Relaxed surfaces of Sc7Zr11B34HgBi (P3m1)

Miller indices refer to the conventional cell with roughly a = 3.2 Å, c = 68.1 Å. A slab's termination, or an adsorbate's site, needn't be the most stable one. Unless it was free, the lattice is the bulk crystal's, which may come from another functional.

A (01-14) slab (136 B, 4 Bi, 4 Hg, 28 Sc and 44 Zr atoms), relaxed in r2SCAN with the first 104 atoms held:
216
Lattice="3.1687 0 0 0 69.0011 0 0 0 28.5381" pbc="T T F"
Sc 0 48.783 11.737
B 0 25.481 11.785
Sc 1.584 30.875 11.843
B 1.584 54.178 11.794
B 1.584 7.574 11.891
Zr 0 12.972 11.948
B 0 36.265 11.901
B 1.584 18.352 12.007
B 0 57.828 12.132
B 1.584 39.92 12.238
Sc 1.584 63.134 12.204
Bi 0 68.716 12.231
B 0 22.011 12.344
Zr 0 45.293 12.299
Zr 1.584 27.38 12.406
B 1.584 50.667 12.36
B 1.584 4.04 12.46
Zr 0 9.477 12.511
B 0 32.755 12.466
B 1.584 14.884 12.566
B 0 54.324 12.697
Hg 0 65.668 12.722
B 1.584 36.411 12.804
Zr 1.584 59.73 12.752
B 0 18.497 12.91
Sc 0 41.803 12.861
B 1.584 47.198 12.918
Sc 1.584 23.892 12.968
B 0 29.287 13.025
Zr 0 5.962 13.077
B 1.584 11.371 13.132
B 0 50.812 13.263
Zr 1.584 56.217 13.318
B 1.584 32.901 13.369
Zr 0 38.299 13.426
B 0 61.642 13.371
B 0 15.029 13.469
Zr 1.584 20.403 13.53
B 1.584 43.68 13.485
Sc 0 2.554 13.626
B 0 25.772 13.591
B 1.584 7.867 13.697
B 0 47.344 13.822
B 1.584 29.432 13.928
Zr 1.584 52.722 13.881
B 0 58.118 13.938
B 0 11.515 14.035
Zr 0 34.813 13.988
B 1.584 40.211 14.044
Sc 1.584 16.909 14.093
B 0 22.302 14.15
B 1.584 4.346 14.264
B 1.584 61.796 14.272
B 0 43.826 14.388
Sc 1.584 49.22 14.446
B 1.584 25.918 14.494
B 0 54.614 14.503
B 0 8.011 14.6
Sc 0 31.311 14.552
B 1.584 36.702 14.61
Zr 1.584 13.409 14.657
B 0 18.788 14.717
B 1.584 58.265 14.841
Bi 1.584 0.152 14.94
B 0 40.356 14.947
Sc 0 63.571 14.913
Zr 1.584 45.73 15.008
B 1.584 22.448 15.053
Zr 0 27.817 15.115
B 0 51.103 15.069
B 0 4.477 15.17
Zr 1.584 9.913 15.22
B 1.584 33.192 15.175
B 0 15.32 15.275
B 1.584 54.76 15.406
Hg 1.584 66.104 15.431
B 0 36.847 15.513
Zr 0 60.167 15.461
B 1.584 18.934 15.62
Sc 1.584 42.24 15.57
B 0 47.635 15.628
Sc 0 24.328 15.677
B 1.584 29.723 15.734
Zr 1.584 6.399 15.786
B 0 11.807 15.841
B 1.584 51.249 15.972
Zr 0 56.654 16.027
B 0 33.337 16.078
Zr 1.584 38.736 16.135
B 1.584 62.079 16.08
B 1.584 15.465 16.179
Zr 0 20.84 16.239
B 0 44.117 16.195
Sc 1.584 2.99 16.336
B 1.584 26.209 16.3
B 0 8.304 16.406
B 1.584 47.78 16.531
B 0 29.868 16.637
Zr 0 53.159 16.591
B 1.584 58.555 16.648
B 1.584 11.952 16.745
Zr 1.584 35.25 16.697
Sc 0 17.346 16.802
B 0 40.647 16.754
B 1.584 46.403 7.892
B 0 28.489 7.992
B 0 46.476 8.352
B 1.584 28.564 8.454
B 1.584 7.117 8.601
Zr 1.584 51.923 8.558
Zr 0 33.973 8.664
B 1.584 39.463 8.997
B 0 7.222 9.083
B 0 21.5 9.114
Sc 1.584 48.447 9.065
B 1.584 3.48 9.217
Sc 0 30.523 9.175
B 0 53.607 9.194
B 1.584 35.648 9.294
B 0 39.519 9.467
B 1.584 21.571 9.579
B 0 3.55 9.705
Zr 1.584 44.836 9.652
B 0 50.296 9.699
Zr 1.584 9.179 9.818
Zr 0 26.923 9.751
B 1.584 32.374 9.809
B 1.584 53.887 9.947
B 0 35.909 10.063
B 0 14.57 10.211
Sc 1.584 41.463 10.214
B 0 46.784 10.216
Sc 0 23.522 10.3
B 1.584 28.873 10.323
Zr 1.584 5.535 10.354
B 0 10.855 10.533
B 1.584 50.427 10.563
Zr 0 55.811 10.627
B 1.584 14.631 10.689
B 0 32.502 10.673
Zr 1.584 37.796 10.69
B 0 43.263 10.842
Zr 0 19.938 10.873
B 1.584 25.351 10.93
Sc 1.584 2.03 10.968
B 0 7.48 10.968
B 1.584 61.256 10.986
B 1.584 46.909 11.109
B 0 28.994 11.216
Zr 0 52.285 11.233
B 1.584 11.082 11.303
Zr 1.584 34.362 11.345
B 0 39.789 11.341
B 1.584 57.55 11.329
Sc 0 16.562 11.429
B 1.584 21.881 11.448
B 0 61.333 11.485
B 0 3.873 11.563
B 1.584 43.402 11.71
B 1.584 22.736 16.834
B 0 4.81 16.996
B 0 62.26 16.974
B 1.584 44.241 17.09
Sc 0 49.572 17.109
B 0 26.339 17.195
Sc 1.584 31.66 17.213
B 1.584 8.44 17.284
Zr 0 13.843 17.308
B 1.584 55.088 17.275
B 1.584 19.225 17.429
B 0 37.175 17.367
B 1.584 40.748 17.623
B 0 58.697 17.561
B 0 22.869 17.702
Zr 0 46.189 17.665
Sc 1.584 64.029 17.681
Zr 1.584 28.282 17.772
B 1.584 51.502 17.849
B 1.584 4.937 17.87
Zr 0 10.391 17.921
Bi 0 0.657 18.003
B 1.584 15.705 17.974
B 0 33.592 17.955
B 0 55.357 18.043
Zr 1.584 60.625 18.124
B 1.584 37.429 18.151
Sc 0 42.597 18.25
Hg 0 66.528 18.238
B 0 19.346 18.321
Sc 1.584 24.692 18.338
B 0 51.563 18.325
Zr 0 6.855 18.402
B 1.584 33.652 18.432
B 1.584 12.244 18.593
Zr 1.584 57.091 18.738
B 0 15.833 18.839
Zr 0 39.122 18.772
B 0 62.481 18.82
Zr 1.584 21.298 18.886
B 1.584 44.554 18.962
B 0 26.646 19.064
Sc 0 3.564 19.165
B 0 12.518 19.346
B 0 44.63 19.425
B 0 59.002 19.414
Sc 1.584 17.689 19.47
B 1.584 26.714 19.528
B 1.584 62.653 19.685
Zr 1.584 14.218 19.978
B 0 19.655 20.187
B 1.584 59.288 20.159
Sc 0 64.389 20.406
B 1.584 19.73 20.647
Zr 0 60.968 20.809
Bi 1.584 1.547 21.009
Hg 1.584 67.006 21.113

A (10-12) slab (136 B, 4 Bi, 4 Hg, 28 Sc and 44 Zr atoms), relaxed in r2SCAN with the first 111 atoms held:
216
Lattice="3.1687 0 0 0 68.3432 0 0 0 29.0174" pbc="T T F"
B 1.584 46.257 11.715
Sc 1.584 1.917 11.814
B 1.584 24.918 11.832
B 0 14.292 11.893
Zr 0 37.346 11.915
B 0 60.473 11.943
B 1.584 49.759 11.998
Zr 1.584 5.359 12.091
B 1.584 28.467 12.118
B 0 17.794 12.175
Sc 0 40.883 12.2
B 1.584 53.304 12.283
Hg 0 64.537 12.271
Zr 1.584 8.907 12.377
B 1.584 31.969 12.4
B 0 21.342 12.461
Zr 0 44.407 12.484
Bi 0 67.615 12.518
B 1.584 56.842 12.568
Zr 1.584 12.436 12.661
B 0 24.845 12.743
B 1.584 35.513 12.685
Sc 0 47.931 12.768
B 0 3.506 12.86
Sc 1.584 15.97 12.946
B 1.584 60.408 12.856
B 0 28.393 13.029
B 1.584 39.055 12.971
B 0 7.062 13.146
Zr 0 51.467 13.053
Zr 1.584 19.498 13.23
B 0 31.895 13.311
B 1.584 42.558 13.253
Zr 0 54.996 13.337
B 0 10.599 13.431
Sc 1.584 23.02 13.514
B 1.584 46.11 13.539
B 0 35.439 13.597
Zr 0 58.542 13.623
B 0 14.145 13.717
B 1.584 3.418 13.77
Zr 1.584 26.542 13.798
B 1.584 49.612 13.821
B 0 38.982 13.882
Sc 0 61.979 13.9
B 0 17.647 13.999
B 1.584 6.986 14.058
Sc 1.584 30.07 14.082
B 1.584 53.157 14.107
B 0 42.484 14.165
B 1.584 10.524 14.343
B 0 21.195 14.285
Zr 1.584 33.606 14.367
B 1.584 56.694 14.392
Sc 0 1.697 14.549
B 0 46.036 14.451
B 1.584 14.071 14.629
B 0 24.698 14.567
Zr 1.584 37.125 14.65
B 0 49.538 14.733
B 1.584 60.252 14.678
Zr 0 5.138 14.826
B 1.584 17.573 14.911
B 0 28.246 14.853
Sc 1.584 40.663 14.936
B 0 53.084 15.018
Hg 1.584 64.317 15.006
Zr 0 8.686 15.112
B 0 31.748 15.135
B 1.584 21.121 15.197
Zr 1.584 44.187 15.219
B 0 56.622 15.304
Bi 1.584 67.395 15.254
Zr 0 12.216 15.397
B 0 35.292 15.42
B 1.584 24.625 15.479
Sc 1.584 47.71 15.503
B 1.584 3.286 15.595
B 0 60.187 15.591
Sc 0 15.75 15.681
B 0 38.835 15.706
B 1.584 28.173 15.765
Zr 1.584 51.246 15.788
B 1.584 6.841 15.881
Zr 0 19.278 15.966
B 1.584 31.675 16.047
B 0 42.338 15.988
Zr 1.584 54.775 16.072
B 1.584 10.379 16.166
Sc 0 22.8 16.249
B 1.584 35.219 16.332
B 0 45.89 16.274
Zr 1.584 58.322 16.358
B 0 3.198 16.506
B 1.584 13.925 16.452
Zr 0 26.322 16.533
B 1.584 38.761 16.618
B 0 49.392 16.556
Sc 1.584 61.759 16.635
B 1.584 17.426 16.734
B 0 6.766 16.793
Sc 0 29.85 16.817
B 0 52.937 16.842
B 1.584 42.264 16.9
B 1.584 20.974 17.02
B 0 10.304 17.078
Zr 0 33.385 17.102
B 0 56.474 17.127
B 1.584 45.816 17.186
Sc 1.584 1.477 17.285
B 1.584 24.478 17.302
B 1.584 39.453 7.887
B 0 10.941 8.276
B 0 39.404 8.343
B 1.584 46.509 8.462
B 0 14.606 8.625
B 1.584 10.873 8.765
B 0 46.472 8.93
B 1.584 14.575 9.112
B 0 21.6 9.2
Zr 1.584 37.445 9.199
B 1.584 57.044 9.256
Sc 1.584 41.15 9.524
B 1.584 60.712 9.574
Zr 0 8.975 9.657
B 1.584 21.559 9.67
B 0 28.657 9.764
Zr 1.584 44.576 9.806
B 0 56.975 9.761
Zr 0 12.635 9.912
B 0 35.805 10.047
Sc 1.584 48.205 10.086
B 0 60.675 10.07
B 1.584 28.616 10.232
B 0 39.257 10.229
Sc 0 16.269 10.276
Zr 1.584 51.666 10.417
B 1.584 3.7 10.45
B 1.584 7.365 10.513
Zr 0 19.671 10.542
B 0 42.765 10.579
Zr 1.584 55.142 10.634
B 1.584 10.754 10.665
Sc 0 23.288 10.829
B 1.584 35.622 10.816
B 0 46.341 10.814
Zr 1.584 58.749 10.868
B 0 3.662 10.951
B 1.584 14.394 10.992
Zr 0 26.72 11.105
B 1.584 39.175 11.129
B 0 49.866 11.127
Sc 1.584 62.279 11.216
B 0 7.21 11.303
B 1.584 17.867 11.319
Sc 0 30.352 11.395
B 0 53.339 11.396
B 1.584 42.696 11.457
B 0 10.705 11.573
B 1.584 21.424 11.56
B 0 56.876 11.647
Zr 0 33.844 11.661
B 0 13.808 17.324
Zr 0 36.886 17.357
B 0 60.022 17.43
Zr 1.584 4.909 17.517
B 1.584 49.292 17.458
B 0 17.339 17.634
B 1.584 28.033 17.559
Sc 0 40.379 17.621
Zr 1.584 8.424 17.838
B 1.584 52.902 17.758
Hg 0 64.07 17.801
B 0 20.901 17.882
B 1.584 31.556 17.888
Zr 0 44.01 17.912
Zr 1.584 12 18.033
B 1.584 56.441 18.015
B 0 24.396 18.204
B 1.584 35.109 18.201
Sc 0 47.416 18.177
B 0 3.116 18.347
B 1.584 59.96 18.316
Sc 1.584 15.471 18.365
B 0 27.97 18.437
Bi 0 67.162 18.358
Zr 0 51.047 18.538
B 0 6.636 18.666
Zr 1.584 19.094 18.654
B 0 31.476 18.788
B 1.584 42.115 18.784
Zr 0 54.622 18.776
Sc 1.584 22.529 18.929
B 0 34.925 18.971
Zr 0 58.114 19.003
B 1.584 3 19.215
Zr 1.584 26.16 19.213
B 0 42.075 19.251
B 1.584 49.107 19.342
B 1.584 6.417 19.43
Sc 0 61.514 19.389
B 0 17.199 19.523
Sc 1.584 29.581 19.493
B 1.584 52.793 19.657
Zr 1.584 33.287 19.818
B 0 49.077 19.831
B 1.584 17.16 19.992
B 0 24.264 20.088
Sc 0 1.391 20.177
Zr 0 4.778 20.207
B 0 52.73 20.164
B 1.584 24.224 20.554
B 0 31.327 20.674
Hg 1.584 63.889 20.709
B 1.584 31.278 21.13
Bi 1.584 67.33 21.484

A (10-13) slab (136 B, 4 Bi, 4 Hg, 28 Sc and 44 Zr atoms), relaxed in r2SCAN with the first 130 atoms held:
216
Lattice="3.1687 0 0 1.5843 68.6181 0 0 0 29.9827" pbc="T T F"
B 1.584 46.328 11.748
Zr 3.169 8.871 11.828
B 3.169 39.191 11.807
B 3.169 24.892 11.921
Zr 3.169 55.214 11.9
B 1.584 17.759 11.981
B 1.584 3.455 12.095
Zr 1.584 33.8 12.077
B 3.169 42.68 12.228
B 1.584 49.816 12.169
Zr 3.169 12.386 12.253
B 3.169 28.426 12.348
Zr 3.169 58.747 12.327
B 1.584 21.293 12.408
B 1.584 6.997 12.523
Zr 1.584 37.306 12.5
B 1.584 53.346 12.596
Sc 3.169 15.906 12.678
B 3.169 46.218 12.656
Sc 3.169 62.17 12.741
B 1.584 24.782 12.829
B 3.169 31.914 12.77
B 1.584 10.52 12.949
Sc 1.584 40.829 12.926
B 3.169 3.331 13.001
B 1.584 56.87 13.022
Zr 3.169 19.42 13.103
B 3.169 49.706 13.077
B 3.169 35.443 13.197
B 1.584 28.316 13.257
B 3.169 6.885 13.431
B 1.584 14.052 13.376
Zr 1.584 44.339 13.35
B 1.584 60.413 13.45
Sc 3.169 22.928 13.527
B 3.169 53.237 13.504
B 3.169 38.972 13.623
Sc 1.584 1.58 13.711
B 1.584 31.804 13.678
B 1.584 17.54 13.797
Sc 1.584 47.848 13.774
B 3.169 10.409 13.857
B 3.169 56.761 13.93
Hg 1.584 64.461 13.939
Zr 3.169 26.436 13.951
B 3.169 42.461 14.045
Zr 1.584 5.008 14.125
B 1.584 35.334 14.105
B 1.584 21.073 14.224
Zr 1.584 51.37 14.2
B 3.169 13.942 14.284
Bi 1.584 67.527 14.31
Sc 3.169 29.95 14.375
B 3.169 60.312 14.359
B 1.584 38.862 14.531
B 3.169 45.998 14.472
Zr 1.584 8.542 14.552
B 1.584 24.563 14.646
Zr 1.584 54.885 14.625
B 3.169 17.43 14.705
B 3.169 3.126 14.819
Zr 3.169 33.471 14.801
B 3.169 49.486 14.894
Zr 1.584 12.057 14.977
B 1.584 42.351 14.953
B 3.169 20.964 15.132
B 1.584 28.096 15.073
Zr 1.584 58.418 15.052
B 3.169 6.668 15.247
Zr 3.169 36.976 15.225
B 3.169 53.017 15.32
Sc 1.584 15.577 15.403
B 1.584 45.888 15.38
B 1.584 31.585 15.494
Sc 1.584 61.84 15.465
B 3.169 24.453 15.554
B 1.584 3.002 15.726
B 3.169 10.191 15.673
Sc 3.169 40.5 15.65
B 3.169 56.54 15.746
Zr 1.584 19.091 15.827
B 1.584 49.376 15.802
B 1.584 35.114 15.921
B 3.169 27.987 15.981
B 3.169 13.723 16.1
Zr 3.169 44.01 16.075
B 1.584 6.556 16.155
B 1.584 52.907 16.228
B 3.169 60.084 16.174
Sc 1.584 22.599 16.251
B 1.584 38.643 16.347
Sc 3.169 1.251 16.435
B 3.169 31.475 16.402
B 3.169 17.21 16.521
Sc 3.169 47.519 16.499
B 1.584 10.08 16.581
Zr 1.584 26.106 16.675
B 1.584 56.431 16.654
Hg 3.169 64.132 16.664
Zr 3.169 4.679 16.85
B 3.169 35.004 16.829
B 1.584 42.131 16.769
B 3.169 20.744 16.948
Zr 3.169 51.041 16.924
B 1.584 13.613 17.008
Bi 3.169 67.198 17.034
Sc 1.584 29.62 17.1
B 1.584 59.983 17.083
B 1.584 45.669 17.196
Zr 3.169 8.213 17.277
B 3.169 38.533 17.255
Zr 3.169 54.556 17.349
B 1.584 17.101 17.429
B 3.169 24.233 17.37
B 1.584 2.797 17.544
Zr 1.584 33.142 17.525
B 1.584 49.157 17.618
Zr 3.169 11.728 17.702
B 3.169 42.022 17.677
B 3.169 27.767 17.797
Zr 3.169 58.088 17.776
B 1.584 20.634 17.857
Zr 1.584 36.647 17.949
B 1.584 6.338 17.972
B 1.584 52.688 18.045
Sc 3.169 15.248 18.127
B 3.169 45.559 18.105
B 3.169 31.255 18.219
Sc 3.169 61.511 18.19
B 1.584 24.124 18.278
B 1.584 11.035 7.819
B 3.169 10.957 8.302
B 1.584 14.715 8.307
B 3.169 39.57 8.561
B 3.169 14.661 8.789
B 1.584 39.506 9.018
Zr 1.584 9.02 9.118
B 1.584 21.681 9.16
B 3.169 46.598 9.404
Zr 1.584 12.685 9.513
B 3.169 21.621 9.627
Zr 3.169 37.521 9.796
B 3.169 7.365 9.916
B 1.584 46.54 9.871
Sc 1.584 16.315 10.019
B 1.584 28.708 10.004
B 3.169 10.78 10.191
Sc 3.169 41.203 10.257
Zr 1.584 19.7 10.424
B 3.169 28.649 10.47
B 1.584 35.843 10.569
B 3.169 57.16 10.615
B 1.584 7.157 10.679
B 3.169 14.409 10.657
Zr 3.169 44.617 10.671
Sc 1.584 23.302 10.855
B 1.584 39.291 10.9
B 3.169 60.69 11.045
B 1.584 10.693 11.097
B 3.169 17.864 11.127
Sc 3.169 48.223 11.099
B 1.584 57.052 11.126
Zr 1.584 26.721 11.267
B 3.169 35.626 11.331
Zr 3.169 5.253 11.402
B 1.584 42.778 11.369
B 3.169 21.41 11.511
B 1.584 14.286 11.554
Zr 3.169 51.679 11.573
B 1.584 60.655 11.561
Sc 1.584 30.333 11.702
Sc 1.584 40.114 18.322
B 3.169 2.674 18.45
Zr 3.169 18.813 18.513
B 3.169 49.022 18.514
B 1.584 56.239 18.475
B 1.584 27.673 18.656
B 3.169 34.822 18.694
B 3.169 6.102 18.782
Zr 1.584 43.726 18.758
Sc 3.169 22.227 18.923
B 1.584 59.746 18.913
B 3.169 52.618 18.959
B 1.584 31.158 19.125
Sc 1.584 0.854 19.166
Sc 1.584 47.12 19.159
B 1.584 16.91 19.324
Zr 3.169 25.834 19.355
B 3.169 56.15 19.359
B 1.584 34.605 19.457
Hg 1.584 63.781 19.457
Zr 1.584 4.387 19.566
B 3.169 41.798 19.553
Zr 1.584 50.734 19.664
B 3.169 16.863 19.805
Sc 3.169 29.245 19.769
B 3.169 59.644 19.794
B 1.584 41.74 20.02
Zr 1.584 54.301 20.041
B 1.584 23.91 20.154
Zr 3.169 32.927 20.23
Bi 1.584 66.841 20.238
B 3.169 2.47 20.253
B 3.169 48.764 20.39
Zr 1.584 57.782 20.415
B 3.169 23.85 20.62
B 1.584 48.714 20.877
B 3.169 52.437 20.85
Sc 1.584 61.147 20.927
B 1.584 2.271 21.013
B 1.584 30.942 21.008
B 1.584 52.356 21.353
B 3.169 30.877 21.465
Sc 3.169 0.959 22.136
Hg 3.169 63.414 22.361
Bi 3.169 67.069 23.323

A (01-19) slab (136 B, 4 Bi, 4 Hg, 28 Sc and 44 Zr atoms), relaxed in r2SCAN with the first 118 atoms held:
216
Lattice="3.1687 0 0 -1.5843 72.4613 0 0 0 29.0357" pbc="T T F"
Sc 1.584 33.661 11.697
B 1.584 28.04 11.789
B 0 46.86 11.777
Zr 0 41.251 11.864
B 1.584 54.448 11.945
B 0 35.625 11.958
Zr 1.584 48.846 12.03
B 1.584 43.244 12.115
B 0 62.064 12.102
B 1.584 5.545 12.161
Zr 0 56.44 12.195
B 0 13.182 12.311
B 0 50.833 12.282
Zr 0 7.548 12.407
Zr 1.584 64.049 12.356
B 1.584 20.766 12.48
B 1.584 58.415 12.452
Zr 1.584 15.159 12.567
B 0 28.352 12.649
B 0 66.043 12.606
Bi 0 1.253 12.744
B 1.584 9.536 12.66
Zr 0 22.755 12.732
B 0 17.152 12.817
B 1.584 35.937 12.818
Zr 1.584 30.334 12.903
B 1.584 24.736 12.987
B 0 43.556 12.975
Zr 0 37.931 13.068
B 1.584 51.145 13.142
B 0 32.322 13.155
Sc 1.584 45.523 13.235
B 1.584 39.903 13.326
B 0 58.727 13.312
Sc 0 53.105 13.405
B 0 9.845 13.52
B 0 47.483 13.497
B 1.584 66.362 13.463
Sc 0 4.303 13.584
Zr 1.584 60.704 13.569
B 1.584 17.463 13.678
B 1.584 55.072 13.664
Zr 1.584 11.83 13.774
B 0 25.048 13.847
B 0 62.687 13.823
Sc 0 68.226 13.761
Hg 1.584 70.811 13.796
B 1.584 6.182 13.876
Sc 0 19.428 13.938
B 0 13.807 14.03
B 1.584 32.634 14.015
Sc 1.584 27.012 14.108
B 1.584 21.39 14.2
B 0 40.215 14.186
Sc 0 34.597 14.277
B 0 28.976 14.369
Zr 1.584 42.186 14.444
B 1.584 47.795 14.357
B 1.584 36.561 14.538
B 0 55.383 14.525
Zr 0 49.782 14.609
B 0 6.48 14.74
B 0 44.18 14.694
B 1.584 62.999 14.682
Zr 1.584 57.375 14.775
B 1.584 14.118 14.89
B 1.584 51.769 14.862
Zr 0 64.984 14.936
Zr 1.584 8.483 14.987
B 0 59.35 15.032
Zr 0 16.094 15.147
B 0 21.702 15.06
B 0 10.471 15.24
B 1.584 29.287 15.229
B 1.584 66.978 15.186
Bi 1.584 2.188 15.323
Zr 1.584 23.69 15.312
B 1.584 18.087 15.397
B 0 36.872 15.398
Zr 0 31.269 15.483
B 0 25.671 15.567
Zr 1.584 38.866 15.648
B 1.584 44.491 15.554
B 1.584 33.257 15.735
B 0 52.08 15.722
Sc 0 46.458 15.814
B 0 40.838 15.906
B 1.584 59.662 15.892
Sc 1.584 54.04 15.984
B 0 67.298 16.043
B 1.584 10.781 16.1
B 1.584 48.419 16.077
Zr 0 61.639 16.148
Sc 1.584 5.238 16.164
B 0 56.007 16.244
B 0 18.399 16.257
Sc 1.584 69.161 16.34
Zr 0 12.765 16.354
B 1.584 25.983 16.427
B 1.584 63.622 16.402
Hg 0 71.747 16.376
B 0 7.117 16.455
Sc 1.584 20.363 16.518
B 1.584 14.742 16.61
B 0 33.569 16.595
Sc 0 27.947 16.687
B 0 22.325 16.78
B 1.584 41.15 16.766
B 1.584 29.911 16.949
Sc 1.584 35.532 16.857
B 0 48.73 16.937
Zr 0 43.121 17.024
B 0 37.496 17.118
B 1.584 56.319 17.104
Zr 1.584 50.717 17.189
B 1.584 7.416 17.32
B 1.584 45.115 17.274
B 0 63.935 17.262
B 1.584 7.85 7.788
B 0 15.494 7.999
Zr 0 36.158 7.989
B 0 8.043 8.243
B 1.584 23.086 8.165
B 0 30.684 8.331
B 1.584 37.929 8.293
B 1.584 15.639 8.445
Zr 1.584 10.094 8.619
B 0 23.233 8.612
Sc 0 17.741 8.764
B 1.584 30.831 8.779
Sc 1.584 25.326 8.928
B 0 11.858 9.03
B 0 38.347 8.974
B 1.584 4.394 9.079
Sc 0 32.877 9.138
B 1.584 19.448 9.292
Zr 1.584 40.361 9.258
B 0 27.033 9.446
B 1.584 34.78 9.423
B 0 4.554 9.545
B 1.584 12.228 9.732
B 0 42.173 9.659
Zr 1.584 55.577 9.675
Zr 1.584 6.625 9.808
B 0 19.817 9.95
B 0 8.653 10.045
Zr 0 14.173 9.978
B 1.584 50.11 10.025
B 0 57.364 9.965
B 1.584 27.402 10.102
B 1.584 16.245 10.239
Zr 1.584 21.764 10.155
B 0 35.076 10.243
Zr 0 29.361 10.316
B 0 23.827 10.406
B 1.584 42.586 10.382
Zr 1.584 37.018 10.544
B 0 50.262 10.481
B 1.584 31.421 10.572
Sc 0 44.641 10.608
B 0 38.997 10.722
B 1.584 57.785 10.664
Sc 1.584 52.29 10.838
B 1.584 8.94 10.907
Zr 0 59.787 10.991
Sc 1.584 3.293 11.069
B 0 16.534 11.084
B 1.584 46.471 11.111
B 0 54.19 11.115
B 0 5.216 11.309
Zr 0 10.892 11.253
B 1.584 24.12 11.255
Sc 1.584 18.468 11.431
B 0 31.714 11.427
B 1.584 61.629 11.37
B 1.584 12.869 11.467
Sc 0 26.051 11.594
B 1.584 39.317 11.572
B 0 20.466 11.656
B 0 15.149 17.347
Zr 0 58.388 17.386
Zr 0 9.402 17.472
B 1.584 22.761 17.505
B 0 52.648 17.459
Zr 1.584 65.93 17.477
B 1.584 37.696 17.632
Zr 1.584 16.95 17.653
B 0 30.348 17.677
B 1.584 60.364 17.676
Zr 0 24.531 17.827
B 0 67.892 17.791
B 0 45.512 17.941
Zr 1.584 32.116 17.995
Bi 0 3.257 18.244
B 1.584 52.954 18.283
Sc 1.584 47.329 18.443
B 0 60.774 18.381
Sc 0 54.857 18.542
B 1.584 68.244 18.629
B 0 49.377 18.655
Zr 1.584 62.601 18.74
Sc 0 6.322 18.839
B 1.584 56.91 18.898
Sc 0 70.148 18.87
B 0 64.609 19.044
Hg 0 0.249 19.111
B 0 57.053 19.347
B 1.584 49.788 19.385
Zr 0 51.54 19.717
B 1.584 65.041 19.73
Zr 0 66.857 20.106
B 1.584 68.898 20.327
Bi 1.584 4.708 21.028
B 0 69.3 21.023
Sc 1.584 70.844 21.702
Hg 1.584 1.077 21.896
